Relaxed structures from a DFT study of interstitial O at the coincidence interface of Al3Sc(111) with Ti(0001)

They can include metastable forms and reference structures, such as a clean host or a free molecule. Learned potentials proposed many of the starting structures, and made any amorphous part.

A slab (Al54OSc18Ti48, net moment 11.4 μB), relaxed in r2SCAN with the first 24 atoms held:
121
Lattice="8.6688 5.0049 0 -8.6688 5.0049 0 0 0 34.34" pbc="T T F"
Ti -2.883 1.686 13.433
Ti -0.016 1.686 13.433
Ti 2.897 1.686 13.433
Ti -1.449 4.169 13.433
Ti 4.33 4.169 13.433
Ti -2.906 6.691 13.433
Ti 0.007 6.691 13.433
Ti 2.873 6.691 13.433
Ti 1.44 9.174 13.433
Ti -4.339 4.182 13.634
Ti 1.44 4.182 13.634
Ti 7.22 4.182 13.634
Al -1.449 0.899 15.823
Al -2.848 3.321 15.823
Al -0.051 3.321 15.823
Al 2.932 3.321 15.823
Al 5.728 3.321 15.823
Al -4.339 5.904 15.823
Al 1.44 5.904 15.823
Al 0.042 8.326 15.823
Al 2.839 8.326 15.823
Sc 1.44 0.845 15.938
Sc -1.449 5.85 15.938
Sc 4.33 5.85 15.938
O 0.005 1.673 5.34
Ti -1.43 2.501 6.316
Ti -0.014 0.046 6.399
Ti 1.403 2.503 6.401
Ti -4.331 2.527 6.538
Ti 4.317 2.52 6.509
Ti -2.902 5 6.539
Ti 2.882 5.001 6.534
Ti -1.439 7.527 6.534
Ti 1.427 7.524 6.51
Ti -5.752 4.996 6.594
Ti 0.001 5.036 6.598
Ti 5.758 4.999 6.598
Ti -2.863 1.707 8.713
Ti -0.012 1.683 8.74
Ti 2.866 1.702 8.724
Ti -1.458 4.139 8.714
Ti -2.894 6.683 8.714
Ti 2.886 6.684 8.714
Ti 1.411 9.192 8.724
Ti -4.339 4.181 8.803
Ti 1.459 4.155 8.777
Ti 4.33 4.179 8.755
Ti -0.004 6.685 8.755
Ti -1.416 9.184 8.776
Ti -1.448 2.511 11.11
Ti 4.328 2.504 11.127
Ti 1.446 7.523 11.128
Ti -4.335 2.539 11.214
Ti 1.44 2.544 11.205
Ti -5.757 4.999 11.222
Ti -2.915 4.998 11.214
Ti 0.025 4.985 11.222
Ti 2.847 4.999 11.216
Ti 5.815 5.004 11.222
Ti 8.637 4.999 11.205
Ti -1.455 7.558 11.216
Al -2.878 1.691 18.222
Al -0.022 1.691 18.223
Al 2.902 1.691 18.222
Al -1.45 4.161 18.221
Sc 1.44 4.183 18.25
Al 4.329 4.161 18.221
Sc 7.219 4.183 18.25
Al -2.911 6.695 18.223
Al 0.012 6.696 18.222
Al 2.869 6.695 18.223
Al 1.44 9.166 18.221
Sc -4.339 4.183 18.25
Al -0.01 0.013 20.619
Al -4.341 2.522 20.618
Sc -1.451 2.518 20.588
Al 1.438 2.522 20.618
Sc 4.328 2.518 20.588
Al -5.783 5.019 20.619
Al -2.9 5.018 20.619
Al -0.004 5.019 20.618
Al 2.88 5.018 20.619
Al 5.775 5.019 20.618
Al -1.451 7.527 20.618
Sc 1.438 7.523 20.588
Al -1.453 0.852 22.98
Sc 1.436 0.854 22.981
Al -5.787 3.355 22.978
Al -2.897 3.355 22.979
Al -0.008 3.355 22.978
Al 2.882 3.355 22.979
Al 5.771 3.355 22.978
Al -4.343 5.857 22.979
Sc -1.453 5.859 22.981
Al 1.436 5.857 22.98
Sc 4.326 5.859 22.981
Al -0.007 8.36 22.979
Sc -4.346 4.193 25.321
Sc 1.434 4.193 25.322
Sc 7.213 4.193 25.322
Al 0.014 1.676 25.378
Al 2.854 1.675 25.378
Al -7.235 4.223 25.375
Al -1.455 4.223 25.375
Al 4.324 4.224 25.375
Al -2.876 6.681 25.378
Al -0.035 6.68 25.378
Al 2.903 6.681 25.377
Al 5.744 6.68 25.378
Sc -1.458 2.53 27.661
Sc 4.322 2.53 27.661
Sc 1.432 7.535 27.661
Al 0.015 0.043 27.834
Al 1.433 2.499 27.835
Al -5.819 5.047 27.829
Al -2.875 5.047 27.834
Al -0.04 5.047 27.829
Al 2.905 5.047 27.834
Al 5.739 5.047 27.829
Al -1.457 7.503 27.835
Al 4.322 7.503 27.834

A slab (Al54OSc18Ti48, net moment 11.5 μB), relaxed in r2SCAN with the first 24 atoms held:
121
Lattice="8.6688 5.0049 0 -8.6688 5.0049 0 0 0 34.34" pbc="T T F"
Ti -2.883 1.686 13.433
Ti -0.016 1.686 13.433
Ti 2.897 1.686 13.433
Ti -1.449 4.169 13.433
Ti 4.33 4.169 13.433
Ti -2.906 6.691 13.433
Ti 0.007 6.691 13.433
Ti 2.873 6.691 13.433
Ti 1.44 9.174 13.433
Ti -4.339 4.182 13.634
Ti 1.44 4.182 13.634
Ti 7.22 4.182 13.634
Al -1.449 0.899 15.823
Al -2.848 3.321 15.823
Al -0.051 3.321 15.823
Al 2.932 3.321 15.823
Al 5.728 3.321 15.823
Al -4.339 5.904 15.823
Al 1.44 5.904 15.823
Al 0.042 8.326 15.823
Al 2.839 8.326 15.823
Sc 1.44 0.845 15.938
Sc -1.449 5.85 15.938
Sc 4.33 5.85 15.938
O 1.441 4.181 5.467
Ti 1.441 2.488 6.381
Ti -0.025 5.026 6.381
Ti 2.907 5.026 6.383
Ti -0.008 0.006 6.534
Ti -4.337 2.518 6.534
Ti -5.779 5.011 6.534
Ti -2.898 5.012 6.535
Ti 5.78 5.013 6.534
Ti -1.449 7.523 6.535
Ti -1.473 2.497 6.574
Ti -4.313 7.503 6.574
Ti 1.442 7.545 6.574
Ti 0.03 1.688 8.725
Ti 2.853 1.689 8.725
Ti -1.424 4.205 8.726
Ti 4.306 4.205 8.726
Ti -0.012 6.651 8.725
Ti 2.895 6.651 8.725
Ti -2.899 1.677 8.753
Ti -7.228 4.187 8.753
Ti -4.339 4.182 8.769
Ti 1.44 4.183 8.83
Ti 7.22 4.183 8.768
Ti -2.888 6.681 8.753
Ti -1.442 2.516 11.136
Ti 4.324 2.516 11.136
Ti 1.441 7.51 11.136
Ti -4.344 2.548 11.216
Ti 1.441 2.55 11.203
Ti -5.749 5.001 11.216
Ti -2.922 4.991 11.216
Ti 0.029 4.995 11.203
Ti 2.853 4.995 11.204
Ti 5.804 4.991 11.216
Ti 8.631 5.001 11.216
Ti -1.443 7.553 11.216
Al -2.877 1.691 18.222
Al -0.021 1.691 18.224
Al 2.902 1.691 18.223
Sc -4.339 4.183 18.25
Al -1.45 4.161 18.221
Al 4.329 4.161 18.221
Sc 7.219 4.183 18.25
Al -2.911 6.695 18.224
Al 0.012 6.696 18.223
Al 2.868 6.695 18.224
Al 1.44 9.166 18.221
Sc 1.44 4.183 18.251
Al -0.01 0.013 20.619
Al -4.341 2.522 20.619
Sc -1.451 2.518 20.589
Al 1.438 2.522 20.619
Sc 4.328 2.518 20.589
Al -5.783 5.019 20.619
Al -2.899 5.018 20.619
Al -0.004 5.019 20.619
Al 2.88 5.018 20.619
Al 5.775 5.019 20.619
Al -1.451 7.527 20.619
Sc 1.438 7.523 20.589
Al -1.453 0.852 22.98
Sc 1.436 0.853 22.981
Al -5.787 3.355 22.979
Al -2.897 3.355 22.98
Al -0.008 3.355 22.979
Al 2.882 3.355 22.98
Al 5.772 3.355 22.979
Al -4.343 5.857 22.98
Sc -1.453 5.858 22.981
Al 1.437 5.857 22.98
Sc 4.326 5.858 22.981
Al -0.007 8.36 22.98
Sc -4.345 4.192 25.322
Sc 1.434 4.192 25.323
Sc 7.213 4.192 25.322
Al 0.014 1.675 25.378
Al 2.854 1.674 25.379
Al -7.234 4.223 25.376
Al -1.455 4.223 25.376
Al 4.324 4.223 25.376
Al -2.876 6.68 25.378
Al -0.035 6.679 25.379
Al 2.903 6.68 25.378
Al 5.744 6.679 25.379
Sc -1.457 2.53 27.662
Sc 4.322 2.529 27.662
Sc 1.433 7.534 27.662
Al 0.015 0.042 27.834
Al 1.433 2.498 27.835
Al -5.819 5.047 27.83
Al -2.874 5.047 27.835
Al -0.04 5.047 27.83
Al 2.905 5.047 27.834
Al 5.739 5.047 27.83
Al -1.457 7.503 27.835
Al 4.322 7.503 27.835

A slab (Al54OSc18Ti48, net moment 13 μB), relaxed in r2SCAN with the first 24 atoms held:
121
Lattice="8.6688 5.0049 0 -8.6688 5.0049 0 0 0 34.34" pbc="T T F"
Ti -2.883 1.686 13.433
Ti -0.016 1.686 13.433
Ti 2.897 1.686 13.433
Ti -1.449 4.169 13.433
Ti 4.33 4.169 13.433
Ti -2.906 6.691 13.433
Ti 0.007 6.691 13.433
Ti 2.873 6.691 13.433
Ti 1.44 9.174 13.433
Ti -4.339 4.182 13.634
Ti 1.44 4.182 13.634
Ti 7.22 4.182 13.634
Al -1.449 0.899 15.823
Al -2.848 3.321 15.823
Al -0.051 3.321 15.823
Al 2.932 3.321 15.823
Al 5.728 3.321 15.823
Al -4.339 5.904 15.823
Al 1.44 5.904 15.823
Al 0.042 8.326 15.823
Al 2.839 8.326 15.823
Sc 1.44 0.845 15.938
Sc -1.449 5.85 15.938
Sc 4.33 5.85 15.938
Ti -0.008 0.006 6.524
Ti -4.338 2.517 6.523
Ti -1.449 2.511 6.496
Ti 1.441 2.517 6.523
Ti 4.33 2.511 6.496
Ti -5.779 5.011 6.524
Ti -2.898 5.011 6.524
Ti 0 5.011 6.524
Ti 2.881 5.011 6.524
Ti 5.779 5.012 6.524
Ti -1.449 7.522 6.523
Ti 1.441 7.516 6.496
Ti -2.892 1.68 8.725
Ti -0.006 1.679 8.724
Ti 2.887 1.68 8.725
Ti -7.229 4.178 8.726
Ti -1.449 4.178 8.726
Ti 4.33 4.178 8.726
Ti -2.895 6.684 8.725
Ti -0.003 6.685 8.725
Ti 2.884 6.684 8.724
Ti -4.339 4.181 8.77
Ti 1.44 4.181 8.77
Ti 7.22 4.181 8.77
Ti -1.448 2.512 11.129
Ti 4.331 2.512 11.129
Ti 1.441 7.517 11.129
Ti -4.338 2.548 11.215
Ti 1.441 2.548 11.215
Ti -5.752 4.996 11.215
Ti -2.924 4.996 11.215
Ti 0.027 4.996 11.215
Ti 2.855 4.996 11.215
Ti 5.807 4.996 11.215
Ti 8.634 4.996 11.215
Ti -1.448 7.553 11.215
Al -2.88 1.69 18.224
Al -0.022 1.69 18.223
Al 2.901 1.691 18.222
Sc -4.34 4.183 18.249
Al -1.451 4.161 18.22
Al 4.329 4.161 18.22
Sc 7.219 4.183 18.249
Al -2.912 6.695 18.222
Al 0.012 6.696 18.222
Al 2.868 6.695 18.223
Al 1.439 9.166 18.221
Sc 1.439 4.182 18.251
Al -0.009 0.015 20.616
Al -4.34 2.521 20.618
Sc -1.451 2.518 20.592
Al 1.438 2.522 20.619
Sc 4.328 2.518 20.588
Al -5.783 5.021 20.617
Al -2.898 5.018 20.616
Al -0.004 5.019 20.62
Al 2.882 5.02 20.613
Al 5.775 5.019 20.618
Al -1.449 7.526 20.617
Sc 1.44 7.523 20.589
Al -1.456 0.853 22.984
Sc 1.429 0.856 22.985
Al -5.787 3.358 22.973
Al -2.896 3.352 22.984
Al -0.012 3.353 22.984
Al 2.882 3.356 22.97
Al 5.774 3.353 22.973
Sc -1.454 5.849 22.985
Al -4.343 5.857 22.974
Al 1.438 5.856 22.97
Sc 4.327 5.858 22.981
Al -0.009 8.359 22.973
Al 2.856 1.69 25.345
Sc -4.373 4.206 25.314
Sc 1.459 4.207 25.315
Al -0.023 6.67 25.345
Sc -1.456 9.164 25.316
Al 0.01 1.68 25.42
Al -7.249 4.221 25.364
Al -1.452 4.214 25.415
Al 4.342 4.226 25.364
Al -2.884 6.668 25.368
Al 2.917 6.693 25.366
Al 5.752 6.683 25.398
Sc 4.308 2.536 27.636
Sc 1.433 7.514 27.633
Sc -1.426 2.545 27.769
Al -2.958 5.049 27.782
Al 2.967 5.079 27.756
Al -0.016 9.977 27.779
Al 1.488 2.497 27.898
Al 5.749 5.027 27.856
Al -5.858 5.062 27.852
Al -0.014 5.092 27.9
Al -1.463 7.46 27.854
Al 4.313 7.519 27.862
O 0.145 3.453 28.678

A slab (Al54OSc18Ti48, net moment 13.1 μB), relaxed in r2SCAN with the first 24 atoms held:
121
Lattice="8.6688 5.0049 0 -8.6688 5.0049 0 0 0 34.34" pbc="T T F"
Ti -2.883 1.686 13.433
Ti -0.016 1.686 13.433
Ti 2.897 1.686 13.433
Ti -1.449 4.169 13.433
Ti 4.33 4.169 13.433
Ti -2.906 6.691 13.433
Ti 0.007 6.691 13.433
Ti 2.873 6.691 13.433
Ti 1.44 9.174 13.433
Ti -4.339 4.182 13.634
Ti 1.44 4.182 13.634
Ti 7.22 4.182 13.634
Al -1.449 0.899 15.823
Al -2.848 3.321 15.823
Al -0.051 3.321 15.823
Al 2.932 3.321 15.823
Al 5.728 3.321 15.823
Al -4.339 5.904 15.823
Al 1.44 5.904 15.823
Al 0.042 8.326 15.823
Al 2.839 8.326 15.823
Sc 1.44 0.845 15.938
Sc -1.449 5.85 15.938
Sc 4.33 5.85 15.938
Ti -0.008 0.007 6.523
Ti -4.339 2.518 6.523
Ti -1.449 2.512 6.496
Ti 1.441 2.518 6.523
Ti 4.33 2.512 6.496
Ti -5.779 5.012 6.524
Ti -2.898 5.012 6.523
Ti 0 5.012 6.524
Ti 2.881 5.012 6.523
Ti 5.779 5.012 6.524
Ti -1.449 7.523 6.523
Ti 1.441 7.517 6.496
Ti -2.892 1.68 8.725
Ti -0.006 1.68 8.724
Ti 2.887 1.68 8.725
Ti -7.228 4.178 8.725
Ti -1.449 4.178 8.725
Ti 4.33 4.178 8.725
Ti -2.896 6.685 8.724
Ti -0.002 6.686 8.725
Ti 2.884 6.685 8.724
Ti -4.339 4.182 8.77
Ti 1.44 4.182 8.77
Ti 7.22 4.182 8.77
Ti -1.449 2.512 11.129
Ti 4.331 2.512 11.129
Ti 1.441 7.517 11.129
Ti -4.338 2.548 11.215
Ti 1.441 2.548 11.215
Ti -5.752 4.996 11.216
Ti -2.924 4.996 11.215
Ti 0.027 4.996 11.215
Ti 2.855 4.996 11.215
Ti 5.807 4.997 11.215
Ti 8.634 4.996 11.215
Ti -1.449 7.553 11.215
Al -2.879 1.691 18.221
Al -0.02 1.69 18.222
Al 2.901 1.69 18.223
Al -1.45 4.161 18.219
Sc 1.439 4.183 18.248
Al 4.328 4.159 18.22
Al -2.911 6.697 18.223
Al 0.011 6.697 18.223
Al 2.866 6.696 18.222
Al 1.44 9.166 18.221
Sc -4.339 4.182 18.251
Sc 7.218 4.184 18.251
Al -0.007 0.014 20.613
Al -4.339 2.52 20.615
Sc -1.449 2.518 20.587
Al 1.441 2.52 20.616
Sc 4.329 2.516 20.592
Al -5.781 5.017 20.618
Al -2.896 5.02 20.614
Al -0.004 5.022 20.616
Al 2.876 5.016 20.617
Al 5.775 5.021 20.615
Al -1.451 7.53 20.617
Sc 1.438 7.524 20.591
Sc 1.446 0.848 22.973
Al -1.449 0.853 22.974
Al 2.877 3.349 22.98
Al -5.781 3.351 22.982
Al -2.894 3.357 22.973
Al -0.007 3.355 22.978
Al 5.771 3.362 22.983
Al -4.339 5.85 22.99
Sc -1.454 5.868 22.973
Al 1.429 5.856 22.979
Sc 4.318 5.853 22.968
Al -0.008 8.366 22.989
Al -2.895 1.69 25.277
Sc 1.423 4.187 25.328
Al 0.029 1.676 25.358
Al 2.851 1.66 25.378
Al -7.215 4.204 25.369
Sc -4.318 4.171 25.359
Al -1.445 4.232 25.355
Al 4.309 4.229 25.371
Sc 7.21 4.225 25.359
Al -2.879 6.707 25.373
Al -0.048 6.684 25.375
Al 2.9 6.663 25.373
Sc -1.517 2.494 27.679
Sc 4.29 2.531 27.657
Al -8.57 5.032 27.747
Al -2.842 5.129 27.749
Sc 1.415 7.505 27.654
Al 1.422 2.485 27.87
Al 5.667 4.932 27.889
Al -5.806 5.016 27.871
Al -0.058 5.041 27.868
Al 2.792 4.981 27.863
Al -1.472 7.533 27.882
Al 4.177 7.49 27.886
O 5.59 6.603 28.607

A slab (Al54Sc18Ti48, net moment 13 μB), relaxed in r2SCAN with the first 24 atoms held:
120
Lattice="8.6688 5.0049 0 -8.6688 5.0049 0 0 0 34.34" pbc="T T F"
Ti -2.883 1.686 13.433
Ti -0.016 1.686 13.433
Ti 2.897 1.686 13.433
Ti -1.449 4.169 13.433
Ti 4.33 4.169 13.433
Ti -2.906 6.691 13.433
Ti 0.007 6.691 13.433
Ti 2.873 6.691 13.433
Ti 1.44 9.174 13.433
Ti -4.339 4.182 13.634
Ti 1.44 4.182 13.634
Ti 7.22 4.182 13.634
Al -1.449 0.899 15.823
Al -2.848 3.321 15.823
Al -0.051 3.321 15.823
Al 2.932 3.321 15.823
Al 5.728 3.321 15.823
Al -4.339 5.904 15.823
Al 1.44 5.904 15.823
Al 0.042 8.326 15.823
Al 2.839 8.326 15.823
Sc 1.44 0.845 15.938
Sc -1.449 5.85 15.938
Sc 4.33 5.85 15.938
Ti -0.009 0.007 6.524
Ti -4.338 2.519 6.522
Ti -1.449 2.513 6.494
Ti 1.44 2.519 6.523
Ti 4.33 2.513 6.494
Ti -5.779 5.013 6.524
Ti -2.898 5.013 6.523
Ti 0 5.013 6.523
Ti 2.881 5.013 6.523
Ti 5.779 5.013 6.524
Ti -1.449 7.524 6.522
Ti 1.441 7.518 6.495
Ti -2.892 1.681 8.724
Ti -0.006 1.681 8.725
Ti 2.887 1.681 8.725
Ti -7.228 4.179 8.726
Ti -1.449 4.178 8.724
Ti 4.33 4.178 8.724
Ti -2.896 6.686 8.723
Ti -0.002 6.686 8.724
Ti 2.884 6.685 8.723
Ti -4.339 4.183 8.77
Ti 1.44 4.183 8.77
Ti 7.22 4.182 8.77
Ti -1.449 2.512 11.128
Ti 4.331 2.512 11.128
Ti 1.441 7.516 11.128
Ti -4.338 2.548 11.213
Ti 1.441 2.548 11.214
Ti -5.752 4.996 11.215
Ti -2.924 4.996 11.214
Ti 0.027 4.996 11.214
Ti 2.855 4.996 11.213
Ti 5.807 4.996 11.214
Ti 8.634 4.996 11.214
Ti -1.448 7.553 11.213
Al -2.878 1.691 18.222
Al -0.021 1.69 18.224
Al 2.902 1.691 18.222
Sc -4.339 4.183 18.25
Al -1.45 4.161 18.221
Sc 1.44 4.183 18.25
Al 4.329 4.161 18.221
Sc 7.219 4.183 18.25
Al -2.911 6.695 18.223
Al 0.012 6.696 18.222
Al 2.868 6.695 18.223
Al 1.44 9.166 18.221
Al -0.01 0.013 20.619
Al -4.341 2.522 20.618
Sc -1.451 2.518 20.588
Al 1.438 2.522 20.618
Sc 4.328 2.518 20.588
Al -5.783 5.019 20.619
Al -2.9 5.018 20.619
Al -0.004 5.019 20.619
Al 2.88 5.018 20.619
Al 5.775 5.019 20.619
Al -1.451 7.527 20.618
Sc 1.438 7.523 20.588
Al -1.453 0.852 22.98
Sc 1.436 0.853 22.981
Al -5.787 3.355 22.978
Al -2.897 3.355 22.979
Al -0.008 3.355 22.978
Al 2.882 3.355 22.979
Al 5.771 3.355 22.978
Al -4.343 5.857 22.98
Sc -1.453 5.858 22.981
Al 1.437 5.857 22.98
Sc 4.326 5.858 22.981
Al -0.007 8.36 22.979
Sc -4.346 4.192 25.322
Sc 1.434 4.192 25.322
Sc 7.213 4.192 25.322
Al 0.014 1.676 25.378
Al 2.854 1.675 25.378
Al -7.234 4.223 25.375
Al -1.455 4.223 25.375
Al 4.324 4.223 25.375
Al -2.876 6.681 25.378
Al -0.035 6.679 25.378
Al 2.903 6.68 25.378
Al 5.744 6.679 25.378
Sc -1.457 2.53 27.661
Sc 4.322 2.53 27.661
Sc 1.432 7.535 27.661
Al 0.015 0.042 27.834
Al 1.433 2.498 27.835
Al -5.819 5.047 27.829
Al -2.874 5.047 27.834
Al -0.04 5.047 27.829
Al 2.905 5.047 27.834
Al 5.739 5.047 27.829
Al -1.457 7.503 27.835
Al 4.322 7.503 27.835
